Relaxed structures: Pnma TlAgTe(001) on Fm-3m MgS(100)

3 cells of TlAgTe(001) on 10 of MgS(100), with [110] along [010]; the film is strained by +4.4% and +0.7% in the plane and −4.0% along its normal. The learned potential PET-MAD placed the film on the substrate, for up to three pairs of terminations. DFT then relaxed up to 6 Å on each side of the interface, with the rest of the substrate held and the rest of the film rigid, and the same atoms of each slab alone.

The interface (36 Ag, 70 Mg, 70 S, 36 Te and 36 Tl atoms), relaxed in r2SCAN+rVV10:
248
Lattice="-7.3259 7.3259 0 -10.9889 -7.3259 0 0 0 56" pbc="T T F"
S -9.159 -5.498 7.034
S -12.822 -1.835 7.034
S -9.159 -1.835 7.034
S -5.496 -1.835 7.034
S -12.822 1.828 7.034
S -9.159 1.828 7.034
S -5.496 1.828 7.034
S -1.833 1.828 7.034
S -9.159 5.491 7.034
S -5.496 5.491 7.034
Mg -10.992 -3.664 7.218
Mg -7.329 -3.664 7.218
Mg -14.655 -0.001 7.218
Mg -10.992 -0.001 7.218
Mg -7.329 -0.001 7.218
Mg -3.666 -0.001 7.218
Mg -0.003 -0.001 7.218
Mg -10.992 3.662 7.218
Mg -7.329 3.662 7.218
Mg -3.666 3.662 7.218
Mg -9.158 -5.495 9.646
Mg -12.82 -1.832 9.646
Mg -9.158 -1.832 9.646
Mg -5.495 -1.832 9.646
Mg -12.82 1.83 9.646
Mg -9.158 1.83 9.646
Mg -5.495 1.83 9.646
Mg -1.832 1.831 9.646
Mg -9.158 5.494 9.646
Mg -5.495 5.494 9.646
S -10.989 -3.666 9.726
S -7.327 -3.666 9.726
S -14.652 -0.003 9.726
S -10.989 -0.003 9.726
S -7.327 -0.003 9.726
S -3.664 -0.003 9.726
S -10.989 3.66 9.726
S -7.327 3.66 9.726
S -3.664 3.66 9.726
S -7.327 7.323 9.726
S -9.157 -5.494 12.29
Mg -10.989 -3.663 12.29
Mg -7.326 -3.663 12.29
S -12.82 -1.831 12.29
S -9.157 -1.831 12.29
S -5.494 -1.831 12.29
Mg -14.652 0 12.29
Mg -10.989 0 12.29
Mg -7.326 0 12.29
Mg -3.663 0 12.29
Mg 0 0 12.29
S -12.82 1.832 12.29
S -9.157 1.832 12.29
S -5.494 1.832 12.29
S -1.831 1.831 12.29
Mg -10.989 3.663 12.29
Mg -7.326 3.663 12.29
Mg -3.663 3.663 12.29
S -9.157 5.494 12.29
S -5.494 5.494 12.29
Mg -9.157 -5.494 14.88
S -10.989 -3.663 14.88
S -7.326 -3.663 14.88
Mg -12.82 -1.831 14.88
Mg -9.157 -1.831 14.88
Mg -5.494 -1.831 14.88
S -14.652 0 14.88
S -10.989 0 14.88
S -7.326 0 14.88
S -3.663 0 14.88
S 0 0 14.88
Mg -12.82 1.832 14.88
Mg -9.157 1.832 14.88
Mg -5.494 1.832 14.88
Mg -1.831 1.831 14.88
S -10.989 3.663 14.88
S -7.326 3.663 14.88
S -3.663 3.663 14.88
Mg -9.157 5.494 14.88
Mg -5.494 5.494 14.88
S -9.157 -5.494 17.47
Mg -10.989 -3.663 17.47
Mg -7.326 -3.663 17.47
S -12.82 -1.831 17.47
S -9.157 -1.831 17.47
S -5.494 -1.831 17.47
Mg -14.652 0 17.47
Mg -10.989 0 17.47
Mg -7.326 0 17.47
Mg -3.663 0 17.47
Mg 0 0 17.47
S -12.82 1.832 17.47
S -9.157 1.832 17.47
S -5.494 1.832 17.47
S -1.831 1.831 17.47
Mg -10.989 3.663 17.47
Mg -7.326 3.663 17.47
Mg -3.663 3.663 17.47
S -9.157 5.494 17.47
S -5.494 5.494 17.47
S -14.655 0.003 20.047
S -10.982 0.006 20.046
S -7.32 -0.005 20.044
S -3.658 -0.002 20.045
S -10.987 3.667 20.037
S -7.318 3.664 20.045
S -3.665 3.665 20.044
Mg -12.807 -5.487 20.097
Mg -9.161 -5.491 20.128
S -10.977 -3.661 20.063
S -7.322 -3.66 20.05
Mg -16.483 -1.826 20.115
Mg -12.81 -1.83 20.104
Mg -9.157 -1.833 20.118
Mg -5.491 -1.83 20.105
S -18.309 -0.003 20.061
Mg -12.82 1.83 20.1
Mg -9.148 1.832 20.107
Mg -5.49 1.827 20.108
Mg -9.151 5.495 20.109
Mg -10.976 3.633 22.536
Mg -7.333 -3.658 22.561
Mg -14.662 -3.64 22.551
Mg -10.975 -3.647 22.627
Mg -18.31 0.002 22.602
Mg -14.664 0 22.561
Mg -10.952 0.01 22.563
Mg -7.328 0.003 22.558
Mg -3.642 0.004 22.552
Mg -7.315 3.659 22.557
S -12.801 -5.495 22.679
S -12.81 -1.822 22.687
S -9.144 -1.823 22.74
S -5.489 -1.827 22.74
S -12.81 1.844 22.704
S -9.138 1.838 22.71
S -5.492 1.815 22.725
S -9.159 5.482 22.726
S -9.145 -5.492 22.759
S -5.498 5.493 22.75
Tl -3.269 2.704 25.505
Tl -13.247 0.013 25.596
Tl -3.758 -2.436 25.676
Te -11.645 -2.974 26.605
Te -1.912 0.02 26.569
Te -10.772 1.665 26.712
Ag -4.41 0.259 27.707
Ag -13.049 2.89 27.675
Ag -14.051 -2.114 27.811
Te -6.342 -1.748 28.155
Ag -11.31 -0.678 28.158
Ag -12.81 -4.977 28.317
Te -4.876 3.038 28.444
Te -14.721 0.568 28.483
Tl -9.244 -3.761 28.822
Tl -8.069 1.411 28.757
Tl -6.784 6.19 28.756
Ag -3.891 -2.53 29.066
Tl -12.115 2.049 30.318
Tl -13.272 -2.451 30.548
Tl -3.518 0.211 30.479
Te -9.064 4.204 30.606
Te -11.477 -5.574 30.703
Te -10.172 -0.749 30.691
Ag -7.241 -1.593 30.852
Ag -15.835 0.869 31.011
Ag -5.905 3.274 31.016
Ag -10.703 -3.176 32.066
Ag -9.481 1.707 32.066
Ag -8.261 6.591 32.066
Te -7.807 -4.043 32.294
Te -16.354 -1.601 32.294
Te -6.586 0.841 32.294
Tl -4.584 -2.316 32.791
Tl -13.131 0.126 32.791
Tl -3.363 2.568 32.791
Tl -10.082 -5.987 33.971
Tl -8.861 -1.103 33.971
Tl -7.64 3.781 33.971
Te -12.078 -2.824 34.469
Te -2.31 -0.382 34.469
Te -10.857 2.06 34.469
Ag -14.976 -1.956 34.694
Ag -5.208 0.486 34.694
Ag -13.755 2.928 34.694
Ag -12.861 -5.219 35.83
Ag -11.64 -0.335 35.83
Ag -10.419 4.549 35.83
Te -5.976 -1.91 36.053
Te -14.523 0.531 36.053
Te -4.755 2.973 36.053
Tl -9.201 -3.633 36.547
Tl -7.98 1.251 36.547
Tl -6.759 6.134 36.547
Tl -13.475 -2.401 37.733
Tl -3.707 0.041 37.733
Tl -12.254 2.483 37.733
Te -11.47 -5.577 38.224
Te -10.249 -0.693 38.224
Te -9.028 4.191 38.224
Ag -7.362 -1.561 38.45
Ag -15.909 0.881 38.45
Ag -6.141 3.323 38.45
Ag -10.703 -3.176 39.581
Ag -9.481 1.707 39.581
Ag -8.261 6.591 39.581
Te -7.807 -4.043 39.81
Te -16.354 -1.601 39.81
Te -6.586 0.841 39.81
Tl -4.584 -2.316 40.306
Tl -13.131 0.126 40.306
Tl -3.363 2.568 40.306
Tl -10.082 -5.987 41.486
Tl -8.861 -1.103 41.486
Tl -7.64 3.781 41.486
Te -12.078 -2.824 41.984
Te -2.31 -0.382 41.984
Te -10.857 2.06 41.984
Ag -14.976 -1.956 42.209
Ag -5.208 0.486 42.209
Ag -13.755 2.928 42.209
Ag -12.799 -5.233 43.321
Ag -11.578 -0.349 43.321
Ag -10.357 4.535 43.321
Te -5.999 -1.911 43.627
Te -14.546 0.531 43.627
Te -4.778 2.973 43.627
Tl -9.057 -3.706 43.782
Tl -7.836 1.178 43.782
Tl -6.615 6.062 43.782
Tl -13.532 -2.387 45.536
Tl -3.764 0.055 45.536
Tl -12.311 2.497 45.536
Te -11.65 -5.463 45.897
Te -10.429 -0.58 45.897
Te -9.208 4.304 45.897
Ag -7.526 -1.518 45.961
Ag -16.073 0.924 45.961
Ag -6.305 3.366 45.961
Ag -9.976 -3.26 46.515
Ag -8.755 1.624 46.515
Ag -7.534 6.508 46.515
Te -7.562 -4.11 47.604
Te -16.108 -1.668 47.604
Te -6.341 0.774 47.604
Tl -9.783 -6.065 48.928
Tl -8.562 -1.181 48.928
Tl -7.341 3.703 48.928

The strained slab of Pnma TlAgTe(001) alone (36 Ag, 36 Te and 36 Tl atoms), relaxed in r2SCAN+rVV10:
108
Lattice="-7.3259 7.3259 0 -10.9889 -7.3259 0 0 0 38.4" pbc="T T F"
Tl -4.299 -2.4 7.551
Tl -12.869 0.062 7.559
Tl -3.098 2.487 7.551
Te -11.796 -2.996 8.895
Te -2.029 -0.544 8.904
Te -10.594 1.894 8.928
Ag -14.184 -1.929 9.842
Ag -4.417 0.517 9.847
Ag -12.988 2.972 9.841
Ag -12.931 -5.243 10.42
Te -6.158 -1.687 10.408
Ag -11.682 -0.411 10.403
Te -14.695 0.74 10.419
Te -4.926 3.186 10.415
Ag -10.533 4.558 10.45
Tl -9.163 -3.593 10.941
Tl -7.945 1.313 10.945
Tl -6.719 6.188 10.94
Tl -13.238 -2.549 12.527
Tl -3.469 -0.099 12.533
Tl -12.012 2.311 12.508
Te -11.442 -5.593 12.764
Te -10.214 -0.713 12.766
Te -9.002 4.176 12.763
Ag -7.184 -1.601 13.021
Ag -15.732 0.843 13.026
Ag -5.961 3.284 13.025
Ag -10.666 -3.182 14.141
Ag -9.445 1.702 14.141
Ag -8.224 6.586 14.141
Te -7.77 -4.048 14.369
Te -16.317 -1.606 14.369
Te -6.549 0.836 14.369
Tl -4.548 -2.322 14.866
Tl -13.094 0.12 14.866
Tl -3.326 2.562 14.866
Tl -10.046 -5.992 16.045
Tl -8.825 -1.109 16.045
Tl -7.604 3.775 16.045
Te -12.042 -2.829 16.543
Te -2.274 -0.387 16.543
Te -10.821 2.055 16.543
Ag -14.94 -1.961 16.768
Ag -5.172 0.48 16.768
Ag -13.719 2.922 16.768
Ag -12.825 -5.224 17.904
Ag -11.604 -0.34 17.904
Ag -10.383 4.543 17.904
Te -5.94 -1.916 18.128
Te -14.487 0.526 18.128
Te -4.719 2.968 18.128
Tl -9.165 -3.639 18.621
Tl -7.944 1.245 18.621
Tl -6.723 6.129 18.621
Tl -13.439 -2.407 19.807
Tl -3.671 0.035 19.807
Tl -12.218 2.477 19.807
Te -11.434 -5.582 20.299
Te -10.213 -0.699 20.299
Te -8.992 4.185 20.299
Ag -7.325 -1.566 20.524
Ag -15.872 0.876 20.524
Ag -6.104 3.318 20.524
Ag -10.666 -3.182 21.656
Ag -9.445 1.702 21.656
Ag -8.224 6.586 21.656
Te -7.77 -4.048 21.884
Te -16.317 -1.606 21.884
Te -6.549 0.836 21.884
Tl -4.548 -2.322 22.381
Tl -13.094 0.12 22.381
Tl -3.326 2.562 22.381
Tl -10.046 -5.992 23.561
Tl -8.825 -1.109 23.561
Tl -7.604 3.775 23.561
Te -12.042 -2.829 24.058
Te -2.274 -0.387 24.058
Te -10.821 2.055 24.058
Ag -14.94 -1.961 24.284
Ag -5.172 0.48 24.284
Ag -13.719 2.922 24.284
Ag -12.763 -5.239 25.396
Ag -11.542 -0.355 25.396
Ag -10.321 4.529 25.396
Te -5.963 -1.916 25.702
Te -14.509 0.526 25.702
Te -4.741 2.967 25.702
Tl -9.021 -3.712 25.857
Tl -7.8 1.172 25.857
Tl -6.579 6.056 25.857
Tl -13.495 -2.393 27.611
Tl -3.728 0.049 27.611
Tl -12.274 2.491 27.611
Te -11.613 -5.469 27.972
Ag -7.49 -1.524 28.036
Te -10.392 -0.585 27.972
Ag -16.037 0.918 28.036
Ag -6.269 3.36 28.036
Te -9.171 4.299 27.972
Ag -9.94 -3.266 28.589
Ag -8.719 1.618 28.589
Ag -7.498 6.502 28.589
Te -7.525 -4.116 29.679
Te -16.072 -1.674 29.679
Te -6.304 0.768 29.679
Tl -9.747 -6.07 31.003
Tl -8.526 -1.187 31.003
Tl -7.305 3.697 31.003
